Relaxed surfaces of Ti2Nb2C3N (R-3m)

Miller indices refer to the conventional cell with roughly a = 3.1 Å, c = 30.6 Å. A slab's termination, or an adsorbate's site, needn't be the most stable one. Unless it was free, the lattice is the bulk crystal's, which may come from another functional.

A (01-18) slab (12 C, 4 N, 8 Nb and 8 Ti atoms), relaxed in r2SCAN:
32
Lattice="3.1008 0 0 0 12.4146 0 0 0 21.4744" pbc="T T F"
C 0 9.336 7.323
C 0 6.123 7.401
C 0 0.106 7.463
Nb 1.55 7.742 7.51
Nb 1.55 10.935 7.538
N 0 3.085 7.555
Ti 1.55 4.598 7.604
Ti 1.55 1.578 7.673
C 1.55 7.766 9.55
N 1.55 1.554 9.637
C 1.55 4.588 9.611
Nb 0 9.366 9.648
C 1.55 10.95 9.602
Ti 0 0.017 9.695
Ti 0 3.105 9.725
Nb 0 6.166 9.699
Ti 1.55 10.881 11.75
N 0 0.018 11.837
Ti 1.55 1.555 11.78
Nb 1.55 4.62 11.827
Nb 1.55 7.82 11.775
C 0 3.036 11.872
C 0 6.22 11.925
C 0 9.399 11.863
Ti 0 12.408 13.801
Nb 0 3.051 13.936
Ti 0 9.388 13.87
N 1.55 10.902 13.919
C 1.55 1.465 14.012
Nb 0 6.244 13.964
C 1.55 7.863 14.074
C 1.55 4.651 14.152

A (01-18) slab with Cl added as an adsorbate (24 C, 1 Cl, 8 N, 16 Nb and 16 Ti atoms), relaxed in r2SCAN with the first 32 atoms held:
65
Lattice="6.2017 0 0 0 12.4146 0 0 0 21.4744" pbc="T T F"
C 0 9.336 6.073
C 3.101 9.336 6.073
C 0 0.106 6.213
C 3.101 0.106 6.213
C 0 6.123 6.151
C 3.101 6.123 6.151
N 0 3.085 6.305
N 3.101 3.085 6.305
Nb 1.55 7.742 6.26
Nb 4.651 7.742 6.26
Nb 1.55 10.935 6.288
Nb 4.651 10.935 6.288
Ti 1.55 1.578 6.423
Ti 4.651 1.578 6.423
Ti 1.55 4.598 6.354
Ti 4.651 4.598 6.354
C 1.55 7.766 8.3
C 4.651 7.766 8.3
Ti 0 0.017 8.445
Ti 3.101 0.017 8.445
N 1.55 1.554 8.387
N 4.651 1.554 8.387
C 1.55 4.588 8.361
C 4.651 4.588 8.361
Nb 0 6.166 8.449
Nb 3.101 6.166 8.449
Nb 0 9.366 8.398
Nb 3.101 9.366 8.398
C 1.55 10.95 8.352
C 4.651 10.95 8.352
Ti 0 3.105 8.475
Ti 3.101 3.105 8.475
Ti 1.545 1.553 10.534
Ti 4.657 1.553 10.534
Nb 1.53 7.833 10.541
Nb 4.672 7.833 10.541
Ti 1.532 10.861 10.52
Ti 4.67 10.861 10.52
N 0 0.015 10.59
N 3.101 0.024 10.576
C 0 3.032 10.62
C 3.101 3.035 10.619
Nb 1.546 4.616 10.575
Nb 4.656 4.616 10.575
C 0 9.395 10.633
C 3.101 9.395 10.61
C 0 6.218 10.671
C 3.101 6.22 10.665
Ti 3.101 12.398 12.539
Ti 3.101 9.402 12.627
N 1.585 10.917 12.617
N 4.617 10.917 12.617
Ti 0 12.396 12.568
Nb 0 3.045 12.689
Nb 3.101 3.049 12.685
Nb 0 6.233 12.718
Nb 3.101 6.247 12.704
C 1.548 1.465 12.75
C 4.654 1.465 12.75
C 1.556 7.847 12.804
C 4.646 7.847 12.804
Ti 0 9.367 12.846
C 1.55 4.646 12.89
C 4.651 4.646 12.89
Cl 0 9.777 15.147

A (01-18) slab with Cl added as an adsorbate (24 C, 1 Cl, 8 N, 16 Nb and 16 Ti atoms), relaxed in r2SCAN with the first 32 atoms held:
65
Lattice="6.2017 0 0 0 12.4146 0 0 0 21.4744" pbc="T T F"
C 0 9.336 6.073
C 3.101 9.336 6.073
C 0 0.106 6.213
C 3.101 0.106 6.213
C 0 6.123 6.151
C 3.101 6.123 6.151
N 0 3.085 6.305
N 3.101 3.085 6.305
Nb 1.55 7.742 6.26
Nb 4.651 7.742 6.26
Nb 1.55 10.935 6.288
Nb 4.651 10.935 6.288
Ti 1.55 1.578 6.423
Ti 4.651 1.578 6.423
Ti 1.55 4.598 6.354
Ti 4.651 4.598 6.354
C 1.55 7.766 8.3
C 4.651 7.766 8.3
Ti 0 0.017 8.445
Ti 3.101 0.017 8.445
N 1.55 1.554 8.387
N 4.651 1.554 8.387
C 1.55 4.588 8.361
C 4.651 4.588 8.361
Nb 0 6.166 8.449
Nb 3.101 6.166 8.449
Nb 0 9.366 8.398
Nb 3.101 9.366 8.398
C 1.55 10.95 8.352
C 4.651 10.95 8.352
Ti 0 3.105 8.475
Ti 3.101 3.105 8.475
Ti 1.525 1.579 10.549
Ti 4.676 1.579 10.549
Nb 1.546 7.821 10.525
Nb 4.655 7.821 10.525
Ti 1.547 10.88 10.501
Ti 4.654 10.88 10.501
N 0 0.021 10.585
N 3.101 0.016 10.578
C 0 3.036 10.637
C 3.101 3.035 10.623
Nb 1.53 4.599 10.591
Nb 4.672 4.599 10.591
C 0 9.4 10.61
C 3.101 9.398 10.608
C 0 6.219 10.673
C 3.101 6.215 10.665
Ti 3.101 12.409 12.538
Ti 0 9.39 12.621
Ti 3.101 9.388 12.617
Ti 0 12.407 12.557
C 1.561 1.459 12.733
C 4.641 1.459 12.733
Nb 3.101 3.047 12.696
Nb 0 6.249 12.717
Nb 3.101 6.245 12.7
N 1.55 10.904 12.66
N 4.652 10.904 12.66
C 1.55 7.864 12.813
C 4.651 7.864 12.813
Nb 0 3.052 12.906
C 1.558 4.659 12.87
C 4.643 4.659 12.87
Cl 0 2.944 15.328

A (01-18) slab (24 C, 8 N, 16 Nb and 16 Ti atoms), relaxed in HSE06+D4 with the first 32 atoms held:
64
Lattice="6.2017 0 0 0 12.4146 0 0 0 21.4744" pbc="T T F"
C 0 9.336 6.073
C 3.101 9.336 6.073
C 0 0.106 6.213
C 3.101 0.106 6.213
C 0 6.123 6.151
C 3.101 6.123 6.151
N 0 3.085 6.305
N 3.101 3.085 6.305
Nb 1.55 7.742 6.26
Nb 4.651 7.742 6.26
Nb 1.55 10.935 6.288
Nb 4.651 10.935 6.288
Ti 1.55 1.578 6.423
Ti 4.651 1.578 6.423
Ti 1.55 4.598 6.354
Ti 4.651 4.598 6.354
C 1.55 7.766 8.3
C 4.651 7.766 8.3
Ti 0 0.017 8.445
Ti 3.101 0.017 8.445
N 1.55 1.554 8.387
N 4.651 1.554 8.387
C 1.55 4.588 8.361
C 4.651 4.588 8.361
Nb 0 6.166 8.449
Nb 3.101 6.166 8.449
Nb 0 9.366 8.398
Nb 3.101 9.366 8.398
C 1.55 10.95 8.352
C 4.651 10.95 8.352
Ti 0 3.105 8.475
Ti 3.101 3.105 8.475
N 0 0.024 10.547
N 3.101 0.024 10.547
Ti 1.55 1.565 10.494
Ti 4.651 1.565 10.494
Nb 1.55 4.623 10.546
Nb 4.651 4.623 10.546
Nb 1.55 7.821 10.493
Nb 4.651 7.821 10.493
Ti 1.55 10.874 10.471
Ti 4.651 10.874 10.471
C 0 3.041 10.579
C 3.101 3.041 10.579
C 0 6.221 10.632
C 3.101 6.221 10.632
C 0 9.399 10.581
C 3.101 9.399 10.581
Ti 0 0.007 12.486
Ti 3.101 0.007 12.486
Nb 0 3.062 12.623
Nb 3.101 3.062 12.623
Ti 0 9.38 12.563
Ti 3.101 9.38 12.563
N 1.55 10.906 12.605
N 4.651 10.906 12.605
C 1.55 1.467 12.691
C 4.651 1.467 12.691
Nb 0 6.237 12.652
Nb 3.101 6.237 12.652
C 1.55 4.654 12.846
C 4.651 4.654 12.846
C 1.55 7.866 12.768
C 4.651 7.866 12.768

A (01-18) slab with Cl added as an adsorbate (24 C, 1 Cl, 8 N, 16 Nb and 16 Ti atoms), relaxed in HSE06+D4 with the first 32 atoms held:
65
Lattice="6.2017 0 0 0 12.4146 0 0 0 21.4744" pbc="T T F"
C 0 9.336 6.073
C 3.101 9.336 6.073
C 0 0.106 6.213
C 3.101 0.106 6.213
C 0 6.123 6.151
C 3.101 6.123 6.151
N 0 3.085 6.305
N 3.101 3.085 6.305
Nb 1.55 7.742 6.26
Nb 4.651 7.742 6.26
Nb 1.55 10.935 6.288
Nb 4.651 10.935 6.288
Ti 1.55 1.578 6.423
Ti 4.651 1.578 6.423
Ti 1.55 4.598 6.354
Ti 4.651 4.598 6.354
C 1.55 7.766 8.3
C 4.651 7.766 8.3
Ti 0 0.017 8.445
Ti 3.101 0.017 8.445
N 1.55 1.554 8.387
N 4.651 1.554 8.387
C 1.55 4.588 8.361
C 4.651 4.588 8.361
Nb 0 6.166 8.449
Nb 3.101 6.166 8.449
Nb 0 9.366 8.398
Nb 3.101 9.366 8.398
C 1.55 10.95 8.352
C 4.651 10.95 8.352
Ti 0 3.105 8.475
Ti 3.101 3.105 8.475
N 3.101 0.034 10.54
Ti 1.545 1.563 10.497
Ti 4.657 1.563 10.497
Nb 1.546 4.622 10.545
Nb 4.656 4.622 10.545
Nb 1.531 7.832 10.506
Nb 4.671 7.832 10.506
Ti 1.53 10.856 10.491
Ti 4.671 10.856 10.491
N 0 0.02 10.555
C 0 3.038 10.58
C 3.101 3.041 10.58
C 0 6.22 10.634
C 3.101 6.222 10.629
C 0 9.395 10.608
C 3.101 9.394 10.582
Ti 0 12.412 12.505
Ti 3.101 12.409 12.476
Nb 0 3.055 12.627
Nb 3.101 3.06 12.625
Nb 3.101 6.243 12.649
Ti 3.101 9.403 12.57
N 1.594 10.926 12.551
N 4.607 10.926 12.551
C 1.546 1.468 12.684
C 4.655 1.468 12.684
Nb 0 6.226 12.66
C 1.556 7.846 12.749
C 4.646 7.846 12.749
C 1.551 4.649 12.839
C 4.651 4.649 12.839
Ti 0 9.352 12.768
Cl 0 9.794 15.05
